Relaxed crystal structures

HfP2O7 (P212121), relaxed in r2SCAN:
{"group": "P2_12_12_1", "cell": {"a": 8.383, "b": 8.366, "c": 8.427}, "sites": [["Hf", "4a", 0.0016, 0.0082, -0.0105], ["P", "4a", 0.3914, 0.3888, 0.4014], ["P", "4a", 0.6038, 0.6014, 0.6148], ["O", "4a", 0.5244, 0.4657, 0.5105], ["O", "4a", 0.4187, 0.448, 0.2345], ["O", "4a", 0.2292, 0.4373, 0.4629], ["O", "4a", 0.421, 0.2114, 0.4146], ["O", "4a", 0.5687, 0.559, 0.7855], ["O", "4a", 0.7793, 0.5922, 0.5771], ["O", "4a", 0.5354, 0.7617, 0.5682]]}

HfP2O7 (P-1), relaxed in r2SCAN:
{"group": "P-1", "cell": {"a": 11.629, "b": 11.666, "c": 11.695, "alpha": 60.47, "beta": 60.32, "gamma": 60.25}, "sites": [["Hf", "1a", 0, 0, 0], ["Hf", "1b", 0, 0, 0.5], ["Hf", "1c", 0, 0.5, 0], ["Hf", "1d", 0.5, 0, 0], ["Hf", "1e", 0.5, 0.5, 0], ["Hf", "1f", 0.5, 0, 0.5], ["Hf", "1g", 0, 0.5, 0.5], ["Hf", "1h", 0.5, 0.5, 0.5], ["P", "2i", 0.0825, 0.3067, 0.3077], ["P", "2i", 0.1939, 0.6922, 0.1939], ["P", "2i", 0.2046, 0.2075, 0.8835], ["P", "2i", 0.205, 0.8897, 0.7044], ["P", "2i", 0.3005, 0.7943, 0.3016], ["P", "2i", 0.3105, 0.3139, 0.5659], ["P", "2i", 0.3142, 0.5698, 0.8076], ["P", "2i", 0.3981, 0.2066, 0.2], ["O", "2i", 0.0059, 0.3796, 0.415], ["O", "2i", 0.0206, 0.3914, 0.1918], ["O", "2i", 0.0813, 0.6293, 0.3071], ["O", "2i", 0.0869, 0.1567, 0.3717], ["O", "2i", 0.1098, 0.9179, 0.8409], ["O", "2i", 0.1139, 0.3129, 0.9597], ["O", "2i", 0.1228, 0.9165, 0.6209], ["O", "2i", 0.1285, 0.1191, 0.9076], ["O", "2i", 0.1335, 0.8415, 0.1091], ["O", "2i", 0.1573, 0.8809, 0.3747], ["O", "2i", 0.1776, 0.5511, 0.9191], ["O", "2i", 0.1962, 0.3644, 0.5087], ["O", "2i", 0.2373, 0.304, 0.7244], ["O", "2i", 0.239, 0.3072, 0.2393], ["O", "2i", 0.2771, 0.6915, 0.2689], ["O", "2i", 0.2994, 0.5997, 0.1049], ["O", "2i", 0.299, 0.7302, 0.7402], ["O", "2i", 0.3107, 0.9654, 0.6216], ["O", "2i", 0.3429, 0.1193, 0.9114], ["O", "2i", 0.355, 0.522, 0.6896], ["O", "2i", 0.3757, 0.8835, 0.164], ["O", "2i", 0.383, 0.4205, 0.495], ["O", "2i", 0.3898, 0.698, 0.3951], ["O", "2i", 0.415, 0.1729, 0.5556], ["O", "2i", 0.4166, 0.1343, 0.1111], ["O", "2i", 0.4267, 0.1056, 0.3346], ["O", "2i", 0.4305, 0.502, 0.8679], ["O", "2i", 0.481, 0.3052, 0.1223]]}

HfP2O7 (P-1), relaxed in PBE0:
{"group": "P-1", "cell": {"a": 11.743, "b": 11.763, "c": 11.785, "alpha": 60.29, "beta": 60.2, "gamma": 60.16}, "sites": [["Hf", "1a", 0, 0, 0], ["Hf", "1b", 0, 0, 0.5], ["Hf", "1c", 0, 0.5, 0], ["Hf", "1d", 0.5, 0, 0], ["Hf", "1e", 0.5, 0.5, 0], ["Hf", "1f", 0.5, 0, 0.5], ["Hf", "1g", 0, 0.5, 0.5], ["Hf", "1h", 0.5, 0.5, 0.5], ["P", "2i", 0.0855, 0.3061, 0.306], ["P", "2i", 0.1953, 0.6928, 0.1949], ["P", "2i", 0.2024, 0.2052, 0.8902], ["P", "2i", 0.203, 0.895, 0.7018], ["P", "2i", 0.3017, 0.7962, 0.3024], ["P", "2i", 0.3088, 0.3118, 0.5716], ["P", "2i", 0.3115, 0.5748, 0.8064], ["P", "2i", 0.4025, 0.2037, 0.1985], ["O", "2i", 0.0154, 0.38, 0.4098], ["O", "2i", 0.0282, 0.3929, 0.188], ["O", "2i", 0.0869, 0.6279, 0.3108], ["O", "2i", 0.0786, 0.1612, 0.3727], ["O", "2i", 0.1126, 0.9275, 0.8353], ["O", "2i", 0.1112, 0.3148, 0.9594], ["O", "2i", 0.118, 0.9251, 0.6213], ["O", "2i", 0.1263, 0.117, 0.9174], ["O", "2i", 0.1314, 0.8376, 0.1078], ["O", "2i", 0.162, 0.884, 0.3752], ["O", "2i", 0.1769, 0.5512, 0.913], ["O", "2i", 0.1918, 0.368, 0.518], ["O", "2i", 0.2413, 0.2932, 0.7306], ["O", "2i", 0.2433, 0.2961, 0.2414], ["O", "2i", 0.2748, 0.7012, 0.2652], ["O", "2i", 0.3036, 0.5992, 0.1095], ["O", "2i", 0.2887, 0.7352, 0.7412], ["O", "2i", 0.3129, 0.9639, 0.6156], ["O", "2i", 0.3365, 0.1185, 0.9231], ["O", "2i", 0.3611, 0.5259, 0.6878], ["O", "2i", 0.3804, 0.883, 0.1681], ["O", "2i", 0.3818, 0.4156, 0.5057], ["O", "2i", 0.3878, 0.6947, 0.3965], ["O", "2i", 0.41, 0.174, 0.5532], ["O", "2i", 0.4248, 0.1306, 0.1101], ["O", "2i", 0.4357, 0.1042, 0.33], ["O", "2i", 0.4221, 0.5126, 0.8705], ["O", "2i", 0.4779, 0.3075, 0.1199]]}

HfP2O6 (Pa-3), relaxed in r2SCAN:
{"group": "Pa-3", "cell": {"a": 8.164}, "sites": [["Hf", "4a", 0, 0, 0], ["P", "8c", 0.4228, 0.4228, 0.4228], ["O", "24d", 0.4616, 0.4671, 0.2463]]}

HfP2O7 (P21), relaxed in r2SCAN:
{"group": "P2_1", "cell": {"a": 5.045, "b": 8.381, "c": 7.198, "beta": 105.73}, "sites": [["Hf", "2a", 0.2061, 0.25, 0.2291], ["P", "2a", 0.7487, 0.4906, 0.3829], ["P", "2a", 0.6068, 0.0633, 0.9937], ["O", "2a", 0.4218, 0.0757, 0.1274], ["O", "2a", 0.8378, 0.1846, 0.0427], ["O", "2a", 0.1701, 0.0953, 0.4394], ["O", "2a", 0.7143, 0.8957, 0.9828], ["O", "2a", -0.0023, 0.4332, 0.323], ["O", "2a", 0.5618, 0.3533, 0.4024], ["O", "2a", 0.4242, 0.1082, 0.7812]]}

HfP2O6 (P21), relaxed in r2SCAN:
{"group": "P2_1", "cell": {"a": 5.011, "b": 8.746, "c": 6.346, "beta": 112.72}, "sites": [["Hf", "2a", 0.1981, 0.25, 0.2169], ["P", "2a", 0.7328, 0.4851, 0.3551], ["P", "2a", 0.5916, 0.042, 0.9854], ["O", "2a", 0.4287, 0.0782, 0.1384], ["O", "2a", 0.8013, 0.1706, -0.0083], ["O", "2a", 0.1853, 0.118, 0.4777], ["O", "2a", 0.7495, 0.8873, 1.0361], ["O", "2a", 0.9925, 0.427, 0.3107], ["O", "2a", 0.5788, 0.3563, 0.4262]]}

HfP2O7 (P21/c), relaxed in r2SCAN:
{"group": "P2_1/c", "cell": {"a": 7.288, "b": 8.531, "c": 9.722, "beta": 108.97}, "sites": [["Hf", "4e", 0.2811, 1.0085, 0.2446], ["P", "4e", 0.077, 0.2635, 0.442], ["P", "4e", 0.6839, 0.1959, 0.4488], ["O", "4e", 0.904, 0.16, 0.4613], ["O", "4e", 0.1865, 0.1513, 0.3769], ["O", "4e", -0.0111, 0.401, 0.3441], ["O", "4e", 0.202, 0.3167, 0.5917], ["O", "4e", 0.5614, 0.0818, 0.3362], ["O", "4e", 0.6678, 0.1672, 0.5977], ["O", "4e", 0.6413, 0.3642, 0.3979]]}

HfP2O7 (P21/c), relaxed in HSEsol:
{"group": "P2_1/c", "cell": {"a": 7.292, "b": 8.501, "c": 9.664, "beta": 108.87}, "sites": [["Hf", "4e", 0.2795, 0.0091, 0.2446], ["P", "4e", 0.0736, 0.2627, 0.4408], ["P", "4e", 0.6831, 0.1957, 0.4472], ["O", "4e", 0.9009, 0.1589, 0.458], ["O", "4e", 0.1854, 0.1512, 0.3774], ["O", "4e", 0.9863, 0.3992, 0.3417], ["O", "4e", 0.1949, 0.3176, 0.5908], ["O", "4e", 0.5578, 0.0843, 0.3338], ["O", "4e", 0.6677, 0.1649, 0.5963], ["O", "4e", 0.6436, 0.3646, 0.3982]]}

Hf2O(SO4)3 (R-3c), relaxed in r2SCAN:
{"group": "R-3c", "cell": {"a": 9.258, "c": 19.198}, "sites": [["Hf", "12c", 0, 0, 0.152], ["S", "18e", 0.3184, 0, 0.25], ["O", "6a", 0, 0, 0.25], ["O", "36f", 0.2299, 0.9926, 0.1853], ["O", "36f", 0.1802, 0.1828, 0.0851]]}

HfSi2O6 (C2), relaxed in r2SCAN:
{"group": "C2", "cell": {"a": 9.81, "b": 4.86, "c": 5.746, "beta": 87.89}, "sites": [["Hf", "2a", 0, 0.47, 0], ["Si", "4c", 0.2433, 0.7985, 0.6556], ["O", "4c", 0.1297, 0.259, 0.1763], ["O", "4c", 0.1031, 0.7054, 0.7875], ["O", "4c", 0.7684, 0.1212, 0.4172]]}

HfSi2O6 (Pbcn), relaxed in r2SCAN:
{"group": "Pbcn", "cell": {"a": 9.306, "b": 9.111, "c": 5.326}, "sites": [["Hf", "4c", 0, 0.1164, 0.75], ["Si", "8d", 0.2974, 0.0817, 0.09], ["O", "8d", 0.1202, 0.0676, 0.0738], ["O", "8d", 0.3556, 0.2471, 0.1163], ["O", "8d", 0.3535, 0.9896, 0.3302]]}

HfB2O5 (Pbcn), relaxed in r2SCAN:
{"group": "Pbcn", "cell": {"a": 6.483, "b": 10.203, "c": 5.57}, "sites": [["Hf", "4c", 0, 0.0991, 0.75], ["B", "8d", 0.3389, 0.1296, 0.1367], ["O", "8d", 0.1749, 0.0527, 0.0579], ["O", "8d", 0.3355, 0.2604, 0.0983], ["O", "4c", 0, 0.5663, 0.25]]}
